Relaxed structures from a DFT study of vanadium on W's site in free-standing monolayer 2H-WSe2

They can include metastable forms and reference structures, such as a clean host or a free molecule. Learned potentials proposed many of the starting structures, and made any amorphous part.

A slab (Se72VW35, charge +2, net moment 3 μB), relaxed in r2SCAN+rVV10:
108
Lattice="19.7951 0 0 -9.8975 17.143 0 0 0 19" pbc="T T F"
Se 3.293 1.9 7.835
Se 6.6 1.905 7.834
Se 9.897 1.905 7.829
Se 13.195 1.906 7.834
Se 16.501 1.901 7.835
Se -1.653 4.783 7.824
Se 1.651 4.783 7.823
Se 4.951 4.762 7.834
Se 8.248 4.762 7.833
Se 11.546 4.762 7.833
Se 14.843 4.762 7.834
Se -3.302 7.622 7.832
Se 0 7.625 7.834
Se 3.301 7.622 7.832
Se 6.599 7.618 7.829
Se 9.897 7.618 7.833
Se 13.195 7.618 7.829
Se -4.947 10.473 7.833
Se -1.648 10.477 7.83
Se 1.648 10.477 7.83
Se 4.947 10.473 7.833
Se 8.249 10.474 7.834
Se 11.546 10.474 7.834
Se -6.581 13.32 7.825
Se -3.293 13.329 7.834
Se 0.001 13.332 7.83
Se 3.294 13.33 7.834
Se 6.582 13.321 7.825
Se 9.898 13.341 7.835
Se -4.929 16.181 7.824
Se -1.645 16.19 7.833
Se 1.645 16.19 7.833
Se 4.929 16.182 7.825
Se 0 1.901 7.879
Se -8.251 16.191 7.878
Se 8.25 16.193 7.879
W 6.602 0 9.5
W 9.897 0.004 9.5
W 13.193 0 9.501
W -1.659 2.897 9.5
W 1.659 2.898 9.5
W 4.943 2.853 9.5
W 8.251 2.855 9.5
W 11.544 2.855 9.5
W 14.851 2.853 9.5
W -3.302 5.717 9.5
W -0.001 5.716 9.5
W 3.3 5.716 9.5
W 6.598 5.718 9.5
W 9.897 5.714 9.5
W 13.195 5.718 9.5
W -1.652 8.576 9.5
W 1.651 8.576 9.5
W 4.952 8.569 9.5
W 8.244 8.569 9.5
W 11.55 8.569 9.5
W 14.842 8.569 9.5
W -6.597 11.425 9.5
W -3.295 11.424 9.5
W 0 11.428 9.5
W 3.295 11.424 9.5
W 6.597 11.426 9.5
W 9.897 11.436 9.5
W -8.218 14.257 9.5
W -4.945 14.284 9.501
W -1.643 14.284 9.5
W 1.645 14.284 9.5
W 4.946 14.285 9.501
W 8.22 14.258 9.501
V -9.897 17.14 9.501
W -6.559 17.129 9.5
W 6.559 17.13 9.501
Se 0 1.901 11.121
Se -8.25 16.191 11.123
Se 8.251 16.192 11.123
Se 3.293 1.901 11.164
Se 6.6 1.906 11.166
Se 9.897 1.906 11.171
Se 13.195 1.906 11.167
Se 16.501 1.901 11.166
Se -1.653 4.783 11.176
Se 1.651 4.783 11.176
Se 4.95 4.762 11.166
Se 8.248 4.762 11.167
Se 11.546 4.762 11.167
Se 14.843 4.762 11.166
Se -3.302 7.622 11.167
Se 0 7.625 11.165
Se 3.301 7.622 11.167
Se 6.599 7.618 11.171
Se 9.897 7.618 11.167
Se 13.195 7.618 11.171
Se -4.947 10.472 11.167
Se -1.648 10.476 11.17
Se 1.648 10.476 11.17
Se 4.947 10.472 11.167
Se 8.248 10.474 11.166
Se 11.546 10.474 11.166
Se -6.581 13.32 11.176
Se -3.292 13.329 11.167
Se 0.001 13.331 11.17
Se 3.294 13.33 11.166
Se 6.582 13.321 11.176
Se 9.898 13.34 11.167
Se -4.929 16.182 11.177
Se -1.645 16.19 11.168
Se 1.645 16.19 11.168
Se 4.929 16.182 11.177

A slab (Se72VW35, net moment 1 μB), relaxed in r2SCAN+rVV10:
108
Lattice="19.7951 0 0 -9.8975 17.143 0 0 0 19" pbc="T T F"
Se 3.302 1.906 7.831
Se 6.601 1.903 7.834
Se 9.897 1.903 7.834
Se 13.199 1.904 7.835
Se 16.509 1.897 7.847
Se -1.646 4.775 7.82
Se 1.65 4.762 7.833
Se 4.948 4.762 7.837
Se 8.248 4.762 7.835
Se 11.549 4.76 7.837
Se 14.848 4.76 7.835
Se -3.298 7.619 7.838
Se 0.001 7.62 7.837
Se 3.3 7.621 7.833
Se 6.599 7.618 7.835
Se 9.898 7.618 7.834
Se 13.197 7.62 7.834
Se -4.949 10.477 7.834
Se -1.65 10.478 7.833
Se 1.65 10.476 7.835
Se 4.947 10.474 7.832
Se 8.247 10.476 7.837
Se 11.549 10.475 7.834
Se -6.603 13.338 7.837
Se -3.299 13.333 7.833
Se -0.002 13.332 7.833
Se 3.299 13.332 7.836
Se 6.599 13.333 7.833
Se 9.898 13.329 7.83
Se -4.955 16.191 7.836
Se -1.651 16.19 7.834
Se 1.65 16.19 7.837
Se 4.94 16.18 7.82
Se 0.001 1.872 7.875
Se -8.275 16.206 7.852
Se 8.276 16.206 7.875
W 3.293 0.007 9.5
W 6.598 -0.001 9.5
W 9.896 0 9.5
W -1.644 2.899 9.5
W 1.665 2.862 9.5
W 4.951 2.853 9.5
W 8.249 2.857 9.5
W 11.547 2.852 9.5
W 14.849 2.854 9.5
W -3.294 5.709 9.5
W -0.003 5.711 9.5
W 3.296 5.72 9.5
W 6.599 5.714 9.5
W 9.898 5.714 9.5
W 13.2 5.716 9.5
W -4.95 8.572 9.5
W -1.648 8.576 9.5
W 1.652 8.572 9.5
W 4.948 8.571 9.5
W 8.249 8.57 9.5
W 11.547 8.57 9.5
W -6.598 11.429 9.5
W -3.299 11.429 9.5
W 0 11.429 9.5
W 3.3 11.426 9.5
W 6.591 11.427 9.5
W 9.902 11.428 9.5
W -4.946 14.284 9.5
W -1.65 14.285 9.5
W 1.646 14.282 9.5
W 4.949 14.29 9.499
W 8.253 14.271 9.5
W 11.536 14.286 9.5
V -9.862 17.122 9.5
W 3.307 17.141 9.5
W 6.566 17.116 9.499
Se 0.001 1.872 11.124
Se -8.275 16.206 11.147
Se 8.276 16.206 11.124
Se 3.302 1.906 11.169
Se 6.601 1.903 11.166
Se 9.897 1.903 11.166
Se 13.199 1.904 11.165
Se 16.509 1.897 11.153
Se -1.646 4.775 11.18
Se 1.65 4.762 11.168
Se 4.948 4.762 11.163
Se 8.249 4.762 11.165
Se 11.549 4.76 11.163
Se 14.848 4.76 11.165
Se -3.298 7.619 11.162
Se 0.001 7.62 11.163
Se 3.3 7.621 11.168
Se 6.599 7.619 11.165
Se 9.898 7.618 11.165
Se 13.197 7.62 11.166
Se -4.949 10.477 11.165
Se -1.65 10.478 11.166
Se 1.65 10.476 11.165
Se 4.947 10.475 11.167
Se 8.247 10.477 11.162
Se 11.549 10.475 11.165
Se -6.602 13.338 11.163
Se -3.299 13.333 11.166
Se -0.002 13.332 11.166
Se 3.299 13.332 11.163
Se 6.599 13.333 11.166
Se 9.898 13.329 11.17
Se -4.955 16.191 11.163
Se -1.651 16.19 11.165
Se 1.65 16.19 11.162
Se 4.94 16.18 11.18

A slab (Se72VW35, charge +1, net moment 2 μB), relaxed in r2SCAN+rVV10:
108
Lattice="19.7951 0 0 -9.8975 17.143 0 0 0 19" pbc="T T F"
Se 3.291 1.898 7.84
Se 6.599 1.906 7.835
Se 9.898 1.904 7.83
Se 13.197 1.906 7.835
Se 16.504 1.899 7.839
Se -1.651 4.782 7.822
Se 1.651 4.783 7.822
Se 4.949 4.761 7.834
Se 8.248 4.762 7.835
Se 11.548 4.761 7.835
Se 14.846 4.761 7.835
Se -3.3 7.623 7.835
Se 0 7.625 7.836
Se 3.301 7.623 7.835
Se 6.6 7.619 7.833
Se 9.898 7.617 7.832
Se 13.196 7.619 7.833
Se -4.947 10.474 7.83
Se -1.649 10.479 7.833
Se 1.65 10.478 7.833
Se 4.947 10.474 7.83
Se 8.246 10.473 7.835
Se 11.55 10.473 7.835
Se -6.598 13.33 7.836
Se -3.297 13.331 7.835
Se 0 13.332 7.831
Se 3.298 13.331 7.835
Se 6.599 13.33 7.836
Se 9.898 13.325 7.829
Se -4.936 16.18 7.824
Se -1.648 16.191 7.836
Se 1.649 16.191 7.836
Se 4.937 16.181 7.824
Se 0 1.889 7.887
Se -8.262 16.199 7.867
Se 8.263 16.2 7.866
W 6.594 0.001 9.5
W 9.898 0.005 9.5
W 13.201 0.001 9.5
W -1.655 2.902 9.5
W 1.655 2.903 9.5
W 4.945 2.854 9.5
W 8.252 2.854 9.5
W 11.544 2.854 9.5
W 14.852 2.854 9.5
W -3.299 5.716 9.5
W 0.001 5.715 9.5
W 3.3 5.716 9.5
W 6.596 5.716 9.5
W 9.898 5.715 9.5
W 13.199 5.716 9.5
W -4.95 8.573 9.5
W -1.65 8.577 9.5
W 1.651 8.576 9.5
W 4.952 8.573 9.5
W 8.251 8.568 9.5
W 11.545 8.568 9.5
W -6.591 11.423 9.5
W -3.3 11.426 9.5
W 0.001 11.43 9.5
W 3.301 11.426 9.5
W 6.592 11.422 9.5
W 9.898 11.425 9.5
W -4.946 14.285 9.5
W -1.645 14.283 9.5
W 1.646 14.283 9.5
W 4.947 14.285 9.5
W 8.256 14.275 9.5
W 11.54 14.274 9.5
W -6.564 17.126 9.5
W 6.566 17.128 9.5
V 9.897 17.099 9.5
Se 0 1.889 11.113
Se -8.262 16.199 11.133
Se 8.263 16.199 11.134
Se 3.291 1.898 11.16
Se 6.599 1.906 11.166
Se 9.898 1.904 11.17
Se 13.197 1.906 11.166
Se 16.504 1.899 11.161
Se -1.651 4.782 11.178
Se 1.651 4.783 11.178
Se 4.949 4.761 11.166
Se 8.248 4.762 11.165
Se 11.548 4.762 11.165
Se 14.846 4.761 11.166
Se -3.3 7.623 11.165
Se 0 7.625 11.164
Se 3.301 7.623 11.165
Se 6.6 7.619 11.167
Se 9.898 7.617 11.168
Se 13.196 7.619 11.167
Se -4.947 10.474 11.17
Se -1.649 10.479 11.167
Se 1.65 10.479 11.167
Se 4.948 10.474 11.17
Se 8.246 10.473 11.165
Se 11.55 10.473 11.165
Se -6.598 13.33 11.165
Se -3.296 13.331 11.165
Se 0 13.332 11.169
Se 3.297 13.331 11.165
Se 6.599 13.33 11.164
Se 9.898 13.325 11.171
Se -4.936 16.18 11.177
Se -1.648 16.191 11.164
Se 1.649 16.191 11.164
Se 4.937 16.181 11.176

A slab (Se72VW35, charge +1), relaxed in r2SCAN+rVV10:
108
Lattice="19.7951 0 0 -9.8975 17.143 0 0 0 19" pbc="T T F"
Se 3.301 1.909 7.83
Se 6.603 1.903 7.831
Se 9.895 1.902 7.833
Se 13.197 1.906 7.833
Se 16.51 1.898 7.846
Se -1.647 4.776 7.815
Se 1.651 4.761 7.831
Se 4.947 4.761 7.838
Se 8.248 4.764 7.833
Se 11.55 4.76 7.836
Se 14.846 4.759 7.834
Se -3.297 7.618 7.837
Se -0.001 7.618 7.837
Se 3.299 7.623 7.831
Se 6.6 7.618 7.833
Se 9.896 7.617 7.833
Se 13.196 7.622 7.833
Se -4.95 10.476 7.833
Se -1.651 10.48 7.832
Se 1.651 10.476 7.834
Se 4.945 10.473 7.83
Se 8.247 10.478 7.837
Se 11.551 10.473 7.832
Se -6.603 13.34 7.839
Se -3.296 13.332 7.83
Se -0.004 13.331 7.832
Se 3.298 13.334 7.836
Se 6.601 13.333 7.833
Se 9.895 13.328 7.827
Se -8.272 16.205 7.849
Se -4.956 16.19 7.837
Se -1.652 16.192 7.834
Se 1.652 16.19 7.837
Se 4.938 16.18 7.816
Se -0.002 1.867 7.876
Se 8.277 16.211 7.874
W 3.289 0.011 9.5
W 6.597 0.002 9.5
W 9.898 -0.001 9.5
W 13.208 0.002 9.5
W 4.955 2.849 9.5
W -1.646 2.906 9.5
W 1.662 2.861 9.5
W 8.248 2.86 9.5
W 11.543 2.852 9.5
W 14.85 2.853 9.5
W -3.295 5.705 9.5
W -0.003 5.705 9.5
W 3.295 5.724 9.5
W 6.598 5.714 9.5
W 9.9 5.712 9.5
W 13.2 5.72 9.5
W -4.948 8.571 9.5
W -1.649 8.58 9.5
W 1.651 8.571 9.5
W 4.95 8.57 9.5
W 8.249 8.572 9.5
W 11.544 8.569 9.5
W -6.599 11.428 9.5
W -3.302 11.429 9.5
W 0.001 11.427 9.5
W 3.301 11.428 9.5
W 6.587 11.426 9.5
W 9.906 11.428 9.5
W -4.939 14.281 9.5
W -1.651 14.287 9.5
W 1.642 14.281 9.5
W 4.952 14.292 9.5
W 8.256 14.275 9.5
W 11.528 14.289 9.5
V -9.858 17.118 9.5
W 6.56 17.116 9.5
Se -0.003 1.867 11.124
Se 8.277 16.211 11.125
Se 3.3 1.909 11.17
Se 6.603 1.903 11.169
Se 9.895 1.902 11.167
Se 13.197 1.906 11.166
Se 16.51 1.898 11.154
Se -1.647 4.776 11.185
Se 1.651 4.761 11.169
Se 4.947 4.761 11.162
Se 8.248 4.764 11.167
Se 11.55 4.76 11.164
Se 14.846 4.759 11.165
Se -3.297 7.618 11.163
Se -0.001 7.618 11.163
Se 3.299 7.623 11.17
Se 6.6 7.618 11.167
Se 9.896 7.617 11.167
Se 13.196 7.622 11.167
Se -4.95 10.476 11.167
Se -1.651 10.48 11.168
Se 1.651 10.476 11.166
Se 4.945 10.473 11.17
Se 8.247 10.478 11.163
Se 11.551 10.473 11.168
Se -6.603 13.34 11.161
Se -3.296 13.332 11.17
Se -0.004 13.331 11.168
Se 3.298 13.334 11.164
Se 6.601 13.333 11.166
Se 9.895 13.328 11.172
Se -8.272 16.205 11.15
Se -4.956 16.19 11.163
Se -1.651 16.192 11.166
Se 1.652 16.19 11.163
Se 4.938 16.18 11.183

A slab (Se72VW35, charge +1, net moment 2 μB), relaxed in HSE06:
108
Lattice="19.7233 0 0 -9.8616 17.0809 0 0 0 19" pbc="T T F"
Se 3.276 1.891 7.849
Se 6.575 1.898 7.837
Se 9.862 1.897 7.835
Se 13.148 1.898 7.837
Se 16.448 1.891 7.849
Se 4.932 4.744 7.839
Se 8.218 4.744 7.839
Se 11.505 4.744 7.839
Se 14.792 4.744 7.839
Se -1.647 4.777 7.821
Se 1.647 4.778 7.82
Se -3.291 7.598 7.838
Se 0 7.601 7.84
Se 3.291 7.598 7.838
Se 6.577 7.591 7.836
Se 9.862 7.588 7.836
Se 13.147 7.591 7.836
Se -4.929 10.435 7.834
Se -1.644 10.441 7.836
Se 1.644 10.441 7.836
Se 4.929 10.435 7.834
Se 8.217 10.433 7.839
Se 11.507 10.433 7.839
Se -6.571 13.277 7.84
Se -3.283 13.28 7.838
Se 0 13.284 7.835
Se 3.284 13.28 7.838
Se 6.572 13.277 7.84
Se 9.862 13.273 7.829
Se -4.91 16.118 7.824
Se -1.641 16.131 7.84
Se 1.641 16.131 7.84
Se 4.91 16.119 7.825
Se 0 1.899 7.895
Se -8.223 16.133 7.872
Se 8.223 16.133 7.872
W 6.572 0.001 9.5
W 9.862 0.004 9.5
W 13.151 0.002 9.5
W 4.93 2.843 9.5
W 8.22 2.843 9.5
W 11.504 2.843 9.5
W 14.793 2.842 9.5
W -1.65 2.914 9.5
W 1.65 2.914 9.5
W -3.287 5.697 9.5
W 0 5.697 9.5
W 3.287 5.697 9.5
W 6.573 5.695 9.5
W 9.862 5.693 9.5
W 13.151 5.695 9.5
W -1.647 8.547 9.5
W 1.647 8.547 9.5
W 4.935 8.541 9.5
W 8.22 8.535 9.5
W 11.503 8.535 9.5
W 14.788 8.541 9.5
W -6.568 11.378 9.5
W -3.288 11.383 9.5
W 0 11.388 9.5
W 3.288 11.383 9.5
W 6.568 11.378 9.5
W 9.862 11.385 9.5
W -4.925 14.234 9.5
W -1.64 14.23 9.5
W 1.64 14.23 9.5
W 4.925 14.234 9.5
W 8.227 14.214 9.5
W 11.497 14.214 9.5
W -6.532 17.048 9.5
W 6.533 17.049 9.5
V 9.862 17.038 9.5
Se 0 1.899 11.105
Se -8.222 16.133 11.128
Se 8.223 16.133 11.128
Se 3.275 1.891 11.151
Se 6.575 1.898 11.164
Se 9.862 1.898 11.166
Se 13.148 1.898 11.164
Se 16.448 1.891 11.151
Se 4.932 4.744 11.162
Se 8.218 4.744 11.161
Se 11.505 4.744 11.162
Se 14.792 4.744 11.162
Se -1.647 4.777 11.18
Se 1.647 4.777 11.18
Se -3.291 7.597 11.162
Se 0 7.601 11.16
Se 3.291 7.597 11.162
Se 6.577 7.591 11.164
Se 9.862 7.588 11.165
Se 13.147 7.59 11.164
Se -4.929 10.435 11.166
Se -1.644 10.441 11.164
Se 1.644 10.441 11.164
Se 4.929 10.435 11.166
Se 8.217 10.433 11.162
Se 11.507 10.433 11.162
Se -6.571 13.277 11.16
Se -3.283 13.28 11.163
Se 0 13.283 11.166
Se 3.284 13.28 11.163
Se 6.572 13.277 11.16
Se 9.862 13.273 11.172
Se -4.91 16.118 11.176
Se -1.641 16.131 11.161
Se 1.641 16.131 11.161
Se 4.91 16.119 11.176

A slab (Se72VW35, net moment 1 μB), relaxed in HSE06:
108
Lattice="19.7233 0 0 -9.8616 17.0809 0 0 0 19" pbc="T T F"
Se 3.293 1.898 7.831
Se 6.577 1.898 7.838
Se 9.862 1.897 7.837
Se 13.153 1.896 7.839
Se 4.932 4.747 7.839
Se 8.22 4.745 7.837
Se 11.508 4.743 7.841
Se 14.796 4.741 7.839
Se -1.64 4.768 7.822
Se 1.647 4.752 7.835
Se -3.288 7.594 7.841
Se 0.002 7.597 7.839
Se 3.288 7.595 7.835
Se 6.575 7.591 7.838
Se 9.862 7.59 7.838
Se 13.149 7.591 7.837
Se -4.932 10.44 7.838
Se -1.645 10.441 7.837
Se 1.642 10.44 7.838
Se 4.928 10.436 7.836
Se 8.217 10.437 7.84
Se 11.507 10.436 7.839
Se -6.579 13.289 7.84
Se -3.29 13.286 7.838
Se -0.003 13.285 7.837
Se 3.284 13.281 7.84
Se 6.57 13.28 7.837
Se 9.864 13.279 7.832
Se -4.936 16.134 7.839
Se -1.646 16.132 7.838
Se 1.641 16.131 7.841
Se 4.913 16.117 7.823
Se 0.004 1.876 7.884
Se 16.455 1.887 7.855
Se -8.242 16.145 7.853
Se 8.238 16.138 7.886
W 3.284 0.01 9.498
W 6.574 0 9.499
W 9.858 0.001 9.5
W 4.933 2.846 9.499
W 8.221 2.848 9.499
W 11.508 2.842 9.5
W 14.796 2.844 9.501
W -1.631 2.903 9.5
W 1.665 2.858 9.498
W -3.283 5.691 9.5
W -0.002 5.697 9.499
W 3.288 5.702 9.499
W 6.577 5.693 9.499
W 9.863 5.693 9.5
W 13.154 5.694 9.5
W -4.934 8.543 9.5
W -1.643 8.546 9.5
W 1.647 8.543 9.5
W 4.93 8.541 9.5
W 8.219 8.538 9.5
W 11.506 8.537 9.5
W -6.574 11.387 9.5
W -3.288 11.388 9.5
W -0.002 11.389 9.5
W 3.287 11.383 9.5
W 6.567 11.382 9.5
W 9.863 11.386 9.5
W -4.932 14.235 9.5
W -1.645 14.234 9.5
W 1.64 14.231 9.5
W 4.926 14.234 9.501
W 8.221 14.21 9.5
W 11.495 14.231 9.5
W 6.532 17.041 9.5
V -9.816 17.054 9.498
W 3.291 17.079 9.501
Se 0.006 1.875 11.113
Se 16.456 1.887 11.146
Se -8.243 16.147 11.144
Se 8.241 16.138 11.114
Se 3.292 1.898 11.165
Se 6.577 1.898 11.161
Se 9.862 1.898 11.162
Se 13.153 1.896 11.162
Se 4.932 4.746 11.159
Se 8.219 4.745 11.162
Se 11.508 4.743 11.159
Se 14.796 4.742 11.162
Se -1.639 4.768 11.178
Se 1.647 4.75 11.162
Se -3.288 7.595 11.159
Se 0.002 7.597 11.16
Se 3.288 7.595 11.164
Se 6.575 7.591 11.161
Se 9.862 7.59 11.162
Se 13.149 7.591 11.162
Se -4.932 10.44 11.162
Se -1.645 10.441 11.163
Se 1.642 10.439 11.162
Se 4.928 10.435 11.164
Se 8.217 10.436 11.16
Se 11.507 10.436 11.161
Se -6.579 13.289 11.159
Se -3.29 13.286 11.161
Se -0.004 13.285 11.163
Se 3.283 13.28 11.161
Se 6.572 13.279 11.163
Se 9.864 13.279 11.168
Se -4.937 16.135 11.16
Se -1.647 16.132 11.162
Se 1.64 16.131 11.159
Se 4.913 16.117 11.178

A slab (Se72VW35, charge +2, net moment 1 μB), relaxed in HSE06:
108
Lattice="19.7233 0 0 -9.8616 17.0809 0 0 0 19" pbc="T T F"
Se 3.275 1.889 7.85
Se 6.574 1.896 7.833
Se 9.862 1.9 7.833
Se 13.15 1.897 7.834
Se 4.931 4.745 7.838
Se 8.22 4.742 7.837
Se 11.505 4.741 7.838
Se 14.792 4.745 7.84
Se -1.644 4.777 7.817
Se 1.645 4.777 7.816
Se -3.292 7.595 7.837
Se 0 7.603 7.842
Se 3.294 7.597 7.837
Se 6.574 7.588 7.833
Se 9.861 7.589 7.835
Se 13.15 7.589 7.833
Se -4.929 10.437 7.833
Se -1.64 10.44 7.834
Se 1.642 10.44 7.834
Se 4.929 10.437 7.834
Se 8.219 10.432 7.838
Se 11.505 10.431 7.838
Se -6.569 13.277 7.839
Se -3.285 13.278 7.837
Se 0 13.286 7.834
Se 3.286 13.28 7.837
Se 6.57 13.276 7.841
Se 9.861 13.276 7.824
Se -4.908 16.12 7.819
Se -1.639 16.131 7.839
Se 1.641 16.13 7.841
Se 4.909 16.121 7.822
Se -0.001 1.903 7.894
Se 16.448 1.889 7.85
Se -8.223 16.132 7.872
Se 8.225 16.134 7.872
W 6.572 0.001 9.5
W 9.862 0.008 9.501
W 13.151 0.003 9.501
W 4.932 2.843 9.499
W 8.216 2.841 9.5
W 11.507 2.84 9.501
W 14.792 2.842 9.501
W -1.654 2.919 9.501
W 1.651 2.919 9.5
W -3.281 5.695 9.501
W 0.002 5.695 9.5
W 3.281 5.695 9.5
W 6.576 5.694 9.5
W 9.863 5.694 9.5
W 13.147 5.695 9.501
W -1.651 8.547 9.501
W 1.651 8.547 9.501
W 4.937 8.543 9.5
W 8.215 8.533 9.5
W 11.508 8.532 9.5
W 14.789 8.543 9.501
W -3.284 11.38 9.5
W 0.001 11.391 9.501
W 3.284 11.382 9.501
W 6.571 11.375 9.501
W 9.862 11.391 9.5
W 13.152 11.377 9.5
W -4.924 14.24 9.5
W -1.642 14.229 9.5
W 1.642 14.227 9.501
W 4.925 14.24 9.501
W 8.229 14.212 9.501
W 11.495 14.209 9.5
W -6.532 17.041 9.499
W 6.534 17.042 9.501
V 9.863 17.044 9.5
Se 0 1.903 11.106
Se 3.275 1.889 11.149
Se -8.222 16.132 11.127
Se 8.226 16.134 11.129
Se 6.573 1.896 11.166
Se 9.861 1.9 11.167
Se 13.15 1.897 11.168
Se 16.448 1.889 11.152
Se 4.931 4.744 11.161
Se 8.22 4.742 11.162
Se 11.504 4.741 11.164
Se 14.792 4.745 11.162
Se -1.643 4.777 11.184
Se 1.646 4.777 11.184
Se -3.292 7.596 11.165
Se 0 7.602 11.159
Se 3.294 7.596 11.164
Se 6.574 7.588 11.167
Se 9.861 7.589 11.165
Se 13.15 7.589 11.168
Se -4.929 10.437 11.167
Se -1.641 10.44 11.167
Se 1.642 10.439 11.167
Se 4.929 10.437 11.168
Se 8.22 10.431 11.163
Se 11.505 10.431 11.162
Se -6.569 13.277 11.16
Se -3.285 13.279 11.163
Se -0.001 13.286 11.168
Se 3.286 13.279 11.165
Se 6.571 13.276 11.161
Se 9.862 13.276 11.177
Se -4.908 16.12 11.18
Se -1.64 16.131 11.161
Se 1.64 16.13 11.162
Se 4.909 16.121 11.18

A slab (Se72VW35, charge -1), relaxed in r2SCAN+rVV10:
108
Lattice="19.7951 0 0 -9.8975 17.143 0 0 0 19" pbc="T T F"
Se 3.296 1.903 7.836
Se 6.596 1.902 7.838
Se 9.897 1.903 7.836
Se 13.199 1.903 7.837
Se 16.5 1.903 7.835
Se -1.646 4.76 7.833
Se 1.646 4.759 7.834
Se 4.946 4.761 7.838
Se 8.247 4.761 7.837
Se 11.548 4.761 7.837
Se 14.85 4.761 7.837
Se -3.297 7.619 7.837
Se 0 7.619 7.837
Se 3.298 7.618 7.837
Se 6.597 7.619 7.837
Se 9.898 7.62 7.837
Se 13.198 7.62 7.837
Se -4.948 10.478 7.836
Se -1.649 10.476 7.836
Se 1.649 10.476 7.836
Se 4.948 10.477 7.836
Se 8.247 10.479 7.837
Se 11.548 10.479 7.837
Se -6.599 13.338 7.833
Se -3.299 13.333 7.837
Se 0 13.333 7.835
Se 3.3 13.333 7.836
Se 6.599 13.337 7.832
Se 9.898 13.337 7.835
Se -4.953 16.189 7.833
Se -1.651 16.189 7.836
Se 1.651 16.189 7.835
Se 4.953 16.189 7.832
Se 0 1.867 7.868
Se -8.281 16.209 7.868
Se 8.281 16.209 7.867
V 0 0 9.5
W 3.305 0 9.5
W 16.49 0 9.499
W -1.653 2.862 9.5
W 1.653 2.862 9.501
W 4.947 2.856 9.501
W 8.248 2.855 9.501
W 11.548 2.855 9.5
W 14.849 2.856 9.5
W -3.294 5.715 9.501
W 0 5.714 9.501
W 3.295 5.715 9.501
W 6.597 5.714 9.501
W 9.898 5.714 9.501
W 13.199 5.714 9.5
W -4.947 8.573 9.501
W -1.649 8.573 9.501
W 1.649 8.573 9.501
W 4.947 8.573 9.501
W 8.247 8.573 9.501
W 11.549 8.573 9.501
W -6.595 11.432 9.5
W -3.298 11.428 9.501
W 0 11.429 9.5
W 3.298 11.428 9.5
W 6.595 11.432 9.5
W 9.898 11.431 9.5
W -8.246 14.28 9.5
W -4.949 14.286 9.5
W -1.649 14.285 9.5
W 1.649 14.285 9.5
W 4.949 14.286 9.499
W 8.246 14.28 9.499
W -3.301 17.138 9.5
W 0 17.141 9.5
W 3.301 17.138 9.499
Se 0 1.867 11.133
Se -8.281 16.209 11.132
Se 8.28 16.209 11.132
Se 3.296 1.902 11.165
Se 6.596 1.902 11.164
Se 9.898 1.903 11.164
Se 13.199 1.902 11.163
Se 16.499 1.902 11.164
Se -1.646 4.759 11.168
Se 1.646 4.759 11.168
Se 4.946 4.761 11.164
Se 8.247 4.761 11.164
Se 11.549 4.761 11.164
Se 14.85 4.761 11.164
Se -3.297 7.619 11.165
Se 0 7.619 11.165
Se 3.298 7.619 11.165
Se 6.597 7.62 11.164
Se 9.898 7.62 11.164
Se 13.198 7.62 11.164
Se -4.948 10.478 11.165
Se -1.649 10.477 11.165
Se 1.65 10.477 11.165
Se 4.949 10.478 11.165
Se 8.247 10.479 11.163
Se 11.548 10.479 11.164
Se -6.599 13.338 11.168
Se -3.299 13.334 11.164
Se 0 13.333 11.165
Se 3.3 13.334 11.163
Se 6.599 13.338 11.167
Se 9.897 13.337 11.164
Se -4.953 16.188 11.168
Se -1.65 16.189 11.165
Se 1.651 16.189 11.164
Se 4.953 16.189 11.167
